Relaxed surfaces of La2Pd6Si (Immm)

Miller indices refer to the conventional cell with roughly a = 5.9 Å, b = 6.5 Å, c = 8.9 Å. A slab's termination, or an adsorbate's site, needn't be the most stable one. Unless it was free, the lattice is the bulk crystal's, which may come from another functional.

A (011) slab (4 La, 12 Pd and 2 Si atoms), relaxed in RPBE with the first 8 atoms held:
18
Lattice="6.0529 0 0 3.0264 5.5482 0 0 0 23.892" pbc="T T F"
La 3.026 3.411 10.568
Pd 6.053 3.634 10.732
Pd 1.574 0.596 10.784
Pd 4.479 0.596 10.784
Pd 4.601 4.445 13.108
Pd 7.505 4.445 13.108
Pd 3.026 1.406 13.16
La 6.053 1.63 13.324
Pd 1.602 2.736 7.842
Pd 4.451 2.736 7.842
Pd 3.026 5.202 8.105
La 6.053 5.431 8.076
Si 6.053 1.732 9.283
Si 3.026 3.309 14.609
La 6.053 5.158 15.816
Pd 3.026 5.387 15.787
Pd 1.425 2.304 16.051
Pd 4.628 2.304 16.051

A (011) slab with H added as an adsorbate (1 H, 4 La, 12 Pd and 2 Si atoms), relaxed in RPBE with the first 9 atoms held:
19
Lattice="6.0529 0 0 3.0264 5.5482 0 0 0 23.892" pbc="T T F"
Pd 1.602 2.736 6.592
Pd 4.451 2.736 6.592
La 6.053 5.431 6.826
Pd 3.026 5.202 6.855
Si 6.053 1.732 8.033
La 3.026 3.411 9.318
Pd 1.574 0.596 9.534
Pd 4.479 0.596 9.534
Pd 6.053 3.634 9.482
Pd 3.027 1.387 11.849
Pd 4.583 4.495 11.929
Pd 7.523 4.494 11.929
La 6.053 1.727 12.092
Si 3.027 3.242 13.345
La 6.052 5.174 14.53
Pd 3.026 5.373 14.484
Pd 1.455 2.266 14.893
Pd 4.598 2.266 14.894
H 6.054 1.314 15.622

A (011) slab with H added as an adsorbate (1 H, 4 La, 12 Pd and 2 Si atoms), relaxed in RPBE with the first 9 atoms held:
19
Lattice="6.0529 0 0 3.0264 5.5482 0 0 0 23.892" pbc="T T F"
Pd 1.602 2.736 6.592
Pd 4.451 2.736 6.592
La 6.053 5.431 6.826
Pd 3.026 5.202 6.855
Si 6.053 1.732 8.033
La 3.026 3.411 9.318
Pd 1.574 0.596 9.534
Pd 4.479 0.596 9.534
Pd 6.053 3.634 9.482
Pd 3.027 1.422 11.84
Pd 4.594 4.505 11.942
Pd 7.507 4.509 11.94
La 6.053 1.728 12.068
Si 3.02 3.279 13.333
Pd 3.024 5.47 14.412
La 6.049 5.258 14.616
Pd 1.446 2.398 14.94
Pd 4.599 2.397 14.934
H 3.024 2.192 15.764

A (011) slab with OH added as an adsorbate (1 H, 4 La, 1 O, 12 Pd and 2 Si atoms), relaxed in RPBE with the first 9 atoms held:
20
Lattice="6.0529 0 0 3.0264 5.5482 0 0 0 23.892" pbc="T T F"
Pd 1.602 2.736 6.592
Pd 4.451 2.736 6.592
La 6.053 5.431 6.826
Pd 3.026 5.202 6.855
Si 6.053 1.732 8.033
La 3.026 3.411 9.318
Pd 1.574 0.596 9.534
Pd 4.479 0.596 9.534
Pd 6.053 3.634 9.482
Pd 3.025 1.374 11.873
Pd 4.585 4.471 11.907
Pd 7.521 4.47 11.909
La 6.051 1.718 12.086
Si 3.029 3.264 13.321
Pd 3.022 5.381 14.405
Pd 1.424 2.262 14.735
Pd 4.628 2.26 14.736
La 6.048 5.108 15.326
O 6.048 5.11 17.424
H 6.044 5.103 18.39

A (011) slab (4 La, 12 Pd and 2 Si atoms), relaxed in RPBE with the first 9 atoms held:
18
Lattice="6.0529 0 0 3.0264 5.5482 0 0 0 23.892" pbc="T T F"
Pd 1.602 2.736 6.592
Pd 4.451 2.736 6.592
La 6.053 5.431 6.826
Pd 3.026 5.202 6.855
Si 6.053 1.732 8.033
La 3.026 3.411 9.318
Pd 1.574 0.596 9.534
Pd 4.479 0.596 9.534
Pd 6.053 3.634 9.482
Pd 3.026 1.414 11.832
Pd 4.566 4.498 11.923
Pd 7.539 4.498 11.923
La 6.052 1.744 12.145
Si 3.027 3.235 13.388
Pd 3.026 5.398 14.471
La 6.053 5.244 14.566
Pd 1.418 2.332 14.891
Pd 4.633 2.331 14.891

A (011) slab with O added as an adsorbate (4 La, 1 O, 12 Pd and 2 Si atoms), relaxed in RPBE with the first 9 atoms held:
19
Lattice="6.0529 0 0 3.0264 5.5482 0 0 0 23.892" pbc="T T F"
Pd 1.602 2.736 6.592
Pd 4.451 2.736 6.592
La 6.053 5.431 6.826
Pd 3.026 5.202 6.855
Si 6.053 1.732 8.033
La 3.026 3.411 9.318
Pd 1.574 0.596 9.534
Pd 4.479 0.596 9.534
Pd 6.053 3.634 9.482
Pd 4.609 4.426 11.864
Pd 7.497 4.426 11.864
Pd 3.026 1.252 12.041
La 6.053 1.667 12.002
Si 3.026 3.269 13.226
Pd 3.026 5.328 14.291
Pd 1.588 2.064 14.674
Pd 4.465 2.064 14.674
La 6.053 4.843 14.948
O 6.053 2.914 15.841

A (011) slab with O added as an adsorbate (4 La, 1 O, 12 Pd and 2 Si atoms), relaxed in RPBE with the first 9 atoms held:
19
Lattice="6.0529 0 0 3.0264 5.5482 0 0 0 23.892" pbc="T T F"
Pd 1.602 2.736 6.592
Pd 4.451 2.736 6.592
La 6.053 5.431 6.826
Pd 3.026 5.202 6.855
Si 6.053 1.732 8.033
La 3.026 3.411 9.318
Pd 1.574 0.596 9.534
Pd 4.479 0.596 9.534
Pd 6.053 3.634 9.482
Pd 3.026 1.387 11.843
Pd 4.594 4.509 11.921
Pd 7.512 4.509 11.921
La 6.053 1.761 12.067
Si 3.026 3.258 13.276
Pd 3.026 5.424 14.311
Pd 1.425 2.439 14.837
Pd 4.628 2.439 14.837
La 6.053 5.257 15.034
O 3.026 1.49 16.107

A (011) slab with CO added as an adsorbate (1 C, 4 La, 1 O, 12 Pd and 2 Si atoms), relaxed in RPBE with the first 9 atoms held:
20
Lattice="6.0529 0 0 3.0264 5.5482 0 0 0 23.892" pbc="T T F"
Pd 1.602 2.736 6.592
Pd 4.451 2.736 6.592
La 6.053 5.431 6.826
Pd 3.026 5.202 6.855
Si 6.053 1.732 8.033
La 3.026 3.411 9.318
Pd 1.574 0.596 9.534
Pd 4.479 0.596 9.534
Pd 6.053 3.634 9.482
Pd 3.007 1.363 11.919
Pd 7.545 4.443 11.946
Pd 4.611 4.481 11.886
La 6.023 1.674 11.991
Si 3.133 3.271 13.372
La 6.071 5.037 14.48
Pd 3.046 5.344 14.587
Pd 1.452 2.156 14.731
Pd 4.685 2.145 14.885
C 6.201 1.255 16.162
O 6.248 1.192 17.347

A (011) slab (6 La, 18 Pd and 3 Si atoms), relaxed in r2SCAN with the first 9 atoms held:
27
Lattice="5.9312 0 0 2.9656 5.4713 0 0 0 29.0329" pbc="T T F"
Pd 4.509 4.353 13.042
Pd 7.354 4.353 13.042
Pd 2.966 1.337 13.097
La 5.931 1.571 13.269
Si 2.966 3.269 14.516
La 5.931 4.966 15.764
Pd 2.966 5.2 15.936
Pd 1.423 2.185 15.991
Pd 4.509 2.185 15.991
Pd 1.574 2.69 7.783
Pd 4.357 2.69 7.783
La 5.931 5.301 8.026
Pd 2.966 5.1 8.207
Si 5.931 1.763 9.26
La 2.966 3.227 10.494
Pd 1.51 0.516 10.725
Pd 4.421 0.516 10.725
Pd 5.931 3.569 10.792
Pd 5.931 2.969 18.241
Pd 1.455 0.55 18.308
Pd 4.476 0.55 18.308
La 2.966 3.31 18.539
Si 5.931 4.775 19.773
Pd 2.966 1.437 20.826
La 5.931 1.236 21.007
Pd 4.357 3.848 21.25
Pd 7.505 3.848 21.25

A (101) slab (6 La, 18 Pd and 3 Si atoms), relaxed in r2SCAN:
27
Lattice="6.2234 0 0 -2.8501 5.5324 0 0 0 28.1588" pbc="T T F"
Pd 3.089 1.911 7.655
La -1.247 4.555 7.885
Pd 0.334 1.919 8.085
Pd 1.82 4.356 8.085
Si 4.645 0.962 9.11
La 1.973 2.592 10.417
Pd -2.599 5.379 10.398
Pd -1.166 2.882 10.506
Pd 0.278 5.249 10.506
Pd 1.747 0.571 12.809
La 4.897 0.809 12.779
Pd 0.285 3.621 12.799
Pd 3.666 3.718 12.809
Si 1.984 2.585 14.079
Pd 0.302 1.452 15.35
Pd 2.221 4.599 15.35
Pd 3.682 1.55 15.36
La -0.929 4.361 15.38
Pd -1.09 2.288 17.652
La 1.995 2.578 17.742
Pd 0.84 5.453 17.652
Pd -2.507 5.323 17.761
Si -0.678 4.208 19.049
Pd 2.148 0.814 20.074
Pd 3.633 3.251 20.074
La 5.214 0.615 20.274
Pd 0.878 3.259 20.504

A (031) slab (10 La, 30 Pd and 5 Si atoms), relaxed in r2SCAN with the first 19 atoms held:
45
Lattice="5.9312 0 0 2.9656 13.6179 0 0 0 27.5871" pbc="T T F"
Si 2.966 7.023 11.696
Pd 1.543 2.405 12.016
Pd 4.388 2.405 12.016
La 5.931 9.069 12.197
Pd 2.966 9.351 12.266
Pd 2.966 13.26 13.223
La 5.931 13.542 13.292
Pd 4.509 6.588 13.473
Pd 7.354 6.588 13.473
Si 5.931 1.97 13.794
Pd 4.388 10.97 14.114
Pd 7.474 10.97 14.114
La 2.966 4.016 14.295
Pd 5.931 4.298 14.364
Pd 5.931 8.206 15.321
La 2.966 8.489 15.39
Pd 1.543 1.535 15.571
Pd 4.388 1.535 15.571
Si 5.931 10.535 15.891
Pd 4.356 12.05 7.889
Pd 7.507 12.05 7.889
La 2.966 9.784 9.137
Pd 5.931 9.749 9.357
Si 5.931 12.166 9.559
La 5.931 0.281 9.97
Pd 4.542 7.35 9.973
Pd 7.32 7.35 9.973
Pd 2.966 0.708 10.44
La 5.931 4.968 11.19
Pd 2.966 4.699 11.259
Pd 4.393 11.609 11.363
Pd 7.47 11.609 11.363
Pd 1.427 5.949 16.224
Pd 4.504 5.949 16.224
Pd 5.931 12.859 16.328
La 2.966 12.59 16.397
Pd 2.966 3.232 17.147
La 5.931 3.659 17.617
Pd 4.354 10.207 17.614
Pd 7.508 10.207 17.614
Si 2.966 5.391 18.028
Pd 2.966 7.809 18.23
La 5.931 7.774 18.45
Pd 1.39 5.508 19.698
Pd 4.541 5.508 19.698

A (001) slab (6 La, 18 Pd and 3 Si atoms), relaxed in r2SCAN with the first 9 atoms held:
27
Lattice="5.9312 0 0 0 6.4797 0 0 0 26.8551" pbc="T T F"
Pd 1.543 1.41 12.229
Pd 4.388 1.41 12.229
Si 0 3.24 12.229
Pd 1.543 5.07 12.229
Pd 4.388 5.07 12.229
Pd 2.966 0 14.241
La 2.966 3.24 14.335
La 0 0 14.532
Pd 0 3.24 14.626
Si 2.966 0 7.8
Pd 1.468 1.817 7.944
Pd 4.463 1.817 7.944
Pd 1.468 4.663 7.944
Pd 4.463 4.663 7.944
La 0 0 9.781
Pd 0 3.24 9.864
La 2.966 3.24 10.088
Pd 2.966 0 10.23
Si 2.966 0 16.618
Pd 1.432 1.819 16.646
Pd 4.499 1.819 16.646
Pd 1.432 4.661 16.646
Pd 4.499 4.661 16.646
Pd 0 3.24 18.554
La 0 0 18.784
Pd 2.966 0 18.935
La 2.966 3.24 18.978
